Relaxed structures from a DFT study of SiMe4 adsorbed on bare Ge(100), with buckled dimers (p(2×2))

They can include metastable forms and reference structures, such as a clean host or a free molecule. Learned potentials proposed many of the starting structures, and made any amorphous part.

A slab (C4Ge56H28Si), relaxed in r2SCAN+rVV10 with the first 32 atoms held:
89
Lattice="11.3135 0 0 0 11.3135 0 0 0 31" pbc="T T F"
H 3.683 0.842 5.007
H 9.322 0.855 5
H 4.815 1.974 5.007
H 10.459 1.992 5
H 0.855 3.665 5
H 6.498 3.683 5.007
H 1.992 4.802 5
H 7.63 4.815 5.007
H 3.665 6.511 5
H 9.34 6.498 5.007
H 4.802 7.649 5
H 10.472 7.63 5.007
H 0.842 9.34 5.007
H 6.511 9.322 5
H 1.974 10.472 5.007
H 7.649 10.459 5
Ge 2.828 0 5.938
Ge 8.485 0 5.938
Ge 0 2.828 5.938
Ge 5.657 2.828 5.938
Ge 2.828 5.657 5.938
Ge 8.485 5.657 5.938
Ge 0 8.485 5.938
Ge 5.657 8.485 5.938
Ge 1.414 1.414 7.353
Ge 7.071 1.414 7.353
Ge 4.243 4.243 7.353
Ge 9.899 4.243 7.353
Ge 1.414 7.071 7.353
Ge 7.071 7.071 7.353
Ge 4.243 9.899 7.353
Ge 9.899 9.899 7.353
Ge 11.309 0.006 8.762
Ge 8.532 2.783 8.759
Ge 2.781 2.874 8.76
Ge 0.009 5.646 8.759
Ge 5.649 5.668 8.758
Ge 2.875 8.44 8.76
Ge 8.438 8.531 8.759
Ge 5.66 11.308 8.762
Ge 4.213 1.438 10.084
Ge 7.094 4.224 10.073
Ge 9.877 7.091 10.073
Ge 1.443 9.876 10.084
Ge 9.925 1.391 10.262
Ge 1.392 4.265 10.265
Ge 4.264 7.048 10.264
Ge 7.045 9.922 10.262
Ge 2.827 0.001 11.485
Ge 5.657 2.836 11.455
Ge 8.485 5.658 11.463
Ge -0.001 8.479 11.457
Ge 8.484 0 11.714
Ge 0.004 2.825 11.725
Ge 2.828 5.657 11.723
Ge 5.651 8.49 11.724
Ge 7.092 1.573 13.03
Ge 9.875 9.742 13.031
Ge 1.569 1.449 13.077
Ge 4.209 4.085 13.058
Ge 9.748 4.21 13.055
Ge 7.222 7.106 13.053
Ge 1.446 7.229 13.06
Ge 4.084 9.864 13.076
Ge 6.346 4.968 13.831
Ge 10.622 6.349 13.833
Ge 4.974 0.684 13.863
Ge 0.679 10.63 13.868
Ge 8.03 3.273 14.646
Ge 8.937 8.043 14.648
Ge 3.277 2.39 14.691
Ge 2.378 8.924 14.693
H 9.893 0.93 15.832
H 7.075 10.389 15.839
H 6.771 0.812 16.074
H 10.193 10.514 16.125
C 10.009 0.167 16.608
C 6.945 11.175 16.589
H 10.887 0.421 17.207
H 6.058 10.939 17.182
Si 8.469 0.033 17.681
H 8.223 2.467 18.081
H 8.697 8.928 18.168
C 8.294 1.58 18.716
C 8.626 9.837 18.771
H 7.395 1.542 19.337
H 9.151 1.713 19.38
H 7.763 9.732 19.433
H 9.52 9.892 19.397

A slab (C4Ge56H28Si), relaxed in r2SCAN+rVV10 with the first 32 atoms held:
89
Lattice="11.3135 0 0 0 11.3135 0 0 0 31" pbc="T T F"
H 3.683 0.842 5.007
H 9.322 0.855 5
H 4.815 1.974 5.007
H 10.459 1.992 5
H 0.855 3.665 5
H 6.498 3.683 5.007
H 1.992 4.802 5
H 7.63 4.815 5.007
H 3.665 6.511 5
H 9.34 6.498 5.007
H 4.802 7.649 5
H 10.472 7.63 5.007
H 0.842 9.34 5.007
H 6.511 9.322 5
H 1.974 10.472 5.007
H 7.649 10.459 5
Ge 2.828 0 5.938
Ge 8.485 0 5.938
Ge 0 2.828 5.938
Ge 5.657 2.828 5.938
Ge 2.828 5.657 5.938
Ge 8.485 5.657 5.938
Ge 0 8.485 5.938
Ge 5.657 8.485 5.938
Ge 1.414 1.414 7.353
Ge 7.071 1.414 7.353
Ge 4.243 4.243 7.353
Ge 9.899 4.243 7.353
Ge 1.414 7.071 7.353
Ge 7.071 7.071 7.353
Ge 4.243 9.899 7.353
Ge 9.899 9.899 7.353
Ge 11.305 0.009 8.759
Ge 8.533 2.783 8.759
Ge 2.782 2.875 8.759
Ge 0.004 5.65 8.762
Ge 5.652 5.662 8.762
Ge 2.875 8.44 8.759
Ge 8.439 8.53 8.761
Ge 5.664 11.302 8.757
Ge 4.215 1.428 10.071
Ge 7.097 4.215 10.083
Ge 9.867 7.089 10.085
Ge 1.433 9.873 10.076
Ge 9.923 1.393 10.264
Ge 1.389 4.266 10.262
Ge 4.268 7.049 10.26
Ge 7.05 9.924 10.262
Ge 5.651 2.816 11.451
Ge 8.478 5.655 11.482
Ge 11.309 8.485 11.461
Ge 2.821 11.312 11.463
Ge 8.485 0.004 11.721
Ge 11.308 2.836 11.725
Ge 2.829 5.658 11.713
Ge 5.661 8.485 11.719
Ge 4.226 4.086 13.018
Ge 1.446 7.229 13.041
Ge 4.096 9.874 13.047
Ge 1.569 1.455 13.056
Ge 7.11 1.579 13.057
Ge 9.745 4.216 13.076
Ge 7.229 7.113 13.067
Ge 9.871 9.75 13.056
Ge 4.975 0.697 13.826
Ge 0.695 10.631 13.836
Ge 6.334 4.987 13.873
Ge 10.633 6.351 13.86
Ge 3.291 2.394 14.643
Ge 2.386 8.937 14.647
Ge 8.04 3.274 14.693
Ge 8.935 8.052 14.68
H 4.52 6.532 15.722
H 1.687 4.674 16.047
H 4.813 4.801 16.062
H 1.46 6.432 16.133
C 4.697 5.794 16.511
C 1.642 5.531 16.726
H 5.624 6.053 17.03
H 0.787 5.388 17.393
Si 3.234 5.725 17.702
H 3.062 8.177 18.005
H 3.496 3.327 18.268
C 3.17 7.32 18.675
C 3.469 4.26 18.838
H 4.079 7.467 19.263
H 4.405 4.336 19.396
H 2.323 7.33 19.366
H 2.655 4.182 19.562

A slab (C4Ge56H28Si), relaxed in r2SCAN+rVV10 with the first 32 atoms held:
89
Lattice="11.3135 0 0 0 11.3135 0 0 0 31" pbc="T T F"
H 3.683 0.842 5.007
H 9.322 0.855 5
H 4.815 1.974 5.007
H 10.459 1.992 5
H 0.855 3.665 5
H 6.498 3.683 5.007
H 1.992 4.802 5
H 7.63 4.815 5.007
H 3.665 6.511 5
H 9.34 6.498 5.007
H 4.802 7.649 5
H 10.472 7.63 5.007
H 0.842 9.34 5.007
H 6.511 9.322 5
H 1.974 10.472 5.007
H 7.649 10.459 5
Ge 2.828 0 5.938
Ge 8.485 0 5.938
Ge 0 2.828 5.938
Ge 5.657 2.828 5.938
Ge 2.828 5.657 5.938
Ge 8.485 5.657 5.938
Ge 0 8.485 5.938
Ge 5.657 8.485 5.938
Ge 1.414 1.414 7.353
Ge 7.071 1.414 7.353
Ge 4.243 4.243 7.353
Ge 9.899 4.243 7.353
Ge 1.414 7.071 7.353
Ge 7.071 7.071 7.353
Ge 4.243 9.899 7.353
Ge 9.899 9.899 7.353
Ge 11.309 0.006 8.761
Ge 8.532 2.782 8.759
Ge 2.781 2.873 8.759
Ge 0.009 5.646 8.759
Ge 5.649 5.668 8.758
Ge 2.875 8.44 8.761
Ge 8.438 8.53 8.759
Ge 5.662 11.307 8.762
Ge 4.217 1.441 10.082
Ge 7.098 4.228 10.072
Ge 9.881 7.095 10.075
Ge 1.447 9.88 10.085
Ge 9.925 1.389 10.262
Ge 1.39 4.263 10.264
Ge 4.263 7.046 10.264
Ge 7.045 9.92 10.261
Ge 2.836 0.002 11.483
Ge 5.662 2.841 11.452
Ge 8.492 5.658 11.463
Ge 0.004 8.484 11.459
Ge 0.005 2.82 11.724
Ge 2.827 5.652 11.723
Ge 5.652 8.484 11.722
Ge 8.484 11.31 11.713
Ge 7.086 1.568 13.02
Ge 9.868 9.737 13.039
Ge 1.568 1.44 13.075
Ge 4.202 4.076 13.061
Ge 9.744 4.199 13.056
Ge 7.217 7.093 13.05
Ge 1.441 7.221 13.057
Ge 4.083 9.855 13.072
Ge 6.34 4.955 13.83
Ge 10.618 6.337 13.833
Ge 4.975 0.671 13.869
Ge 0.677 10.619 13.861
Ge 8.024 3.259 14.645
Ge 8.93 8.03 14.647
Ge 3.272 2.381 14.695
Ge 2.375 8.918 14.685
H 6.94 10.389 15.722
H 9.744 0.907 15.93
H 6.619 0.797 16.06
H 10.046 10.484 16.146
C 6.772 11.125 16.515
C 9.832 0.107 16.671
H 5.863 10.848 17.055
H 10.683 0.336 17.317
Si 8.254 11.232 17.674
H 8.46 8.791 18.042
H 7.997 2.329 18.184
C 8.357 9.666 18.689
C 8.03 1.412 18.777
H 7.1 1.349 19.347
H 7.462 9.528 19.3
H 9.219 9.687 19.361
H 8.852 1.506 19.49

A slab (C4Ge56H28Si), relaxed in r2SCAN+rVV10 with the first 32 atoms held:
89
Lattice="11.3135 0 0 0 11.3135 0 0 0 31" pbc="T T F"
H 3.683 0.842 5.007
H 9.322 0.855 5
H 4.815 1.974 5.007
H 10.459 1.992 5
H 0.855 3.665 5
H 6.498 3.683 5.007
H 1.992 4.802 5
H 7.63 4.815 5.007
H 3.665 6.511 5
H 9.34 6.498 5.007
H 4.802 7.649 5
H 10.472 7.63 5.007
H 0.842 9.34 5.007
H 6.511 9.322 5
H 1.974 10.472 5.007
H 7.649 10.459 5
Ge 2.828 0 5.938
Ge 8.485 0 5.938
Ge 0 2.828 5.938
Ge 5.657 2.828 5.938
Ge 2.828 5.657 5.938
Ge 8.485 5.657 5.938
Ge 0 8.485 5.938
Ge 5.657 8.485 5.938
Ge 1.414 1.414 7.353
Ge 7.071 1.414 7.353
Ge 4.243 4.243 7.353
Ge 9.899 4.243 7.353
Ge 1.414 7.071 7.353
Ge 7.071 7.071 7.353
Ge 4.243 9.899 7.353
Ge 9.899 9.899 7.353
Ge 11.309 0.006 8.762
Ge 8.532 2.782 8.759
Ge 2.781 2.873 8.76
Ge 0.009 5.646 8.759
Ge 5.649 5.668 8.758
Ge 2.876 8.44 8.761
Ge 8.438 8.53 8.76
Ge 5.662 11.307 8.762
Ge 4.215 1.438 10.084
Ge 7.097 4.225 10.073
Ge 9.879 7.094 10.075
Ge 1.445 9.878 10.085
Ge 9.924 1.389 10.262
Ge 1.391 4.263 10.264
Ge 4.264 7.046 10.265
Ge 7.045 9.92 10.262
Ge 2.832 0.001 11.485
Ge 5.659 2.837 11.453
Ge 8.489 5.657 11.463
Ge 0.002 8.482 11.459
Ge 0.004 2.821 11.724
Ge 2.827 5.654 11.723
Ge 5.652 8.486 11.724
Ge 8.483 11.311 11.715
Ge 7.086 1.567 13.027
Ge 9.87 9.739 13.036
Ge 1.567 1.443 13.076
Ge 4.207 4.08 13.059
Ge 9.744 4.2 13.054
Ge 7.22 7.097 13.053
Ge 1.442 7.223 13.057
Ge 4.083 9.856 13.077
Ge 6.345 4.959 13.832
Ge 10.621 6.337 13.831
Ge 4.967 0.678 13.863
Ge 0.674 10.625 13.868
Ge 8.027 3.261 14.647
Ge 8.935 8.033 14.648
Ge 3.272 2.386 14.691
Ge 2.373 8.919 14.689
H 7.102 10.359 15.812
H 9.923 0.89 15.877
H 6.794 0.774 16.095
H 10.222 10.468 16.127
C 10.034 0.107 16.633
C 6.969 11.123 16.583
H 10.908 0.346 17.245
H 6.08 10.868 17.166
Si 8.484 11.262 17.689
H 8.25 2.372 18.149
H 8.708 8.831 18.116
C 8.621 9.723 18.742
C 8.298 1.468 18.762
H 7.383 1.422 19.357
H 7.74 9.599 19.377
H 9.497 9.762 19.393
H 9.138 1.577 19.452
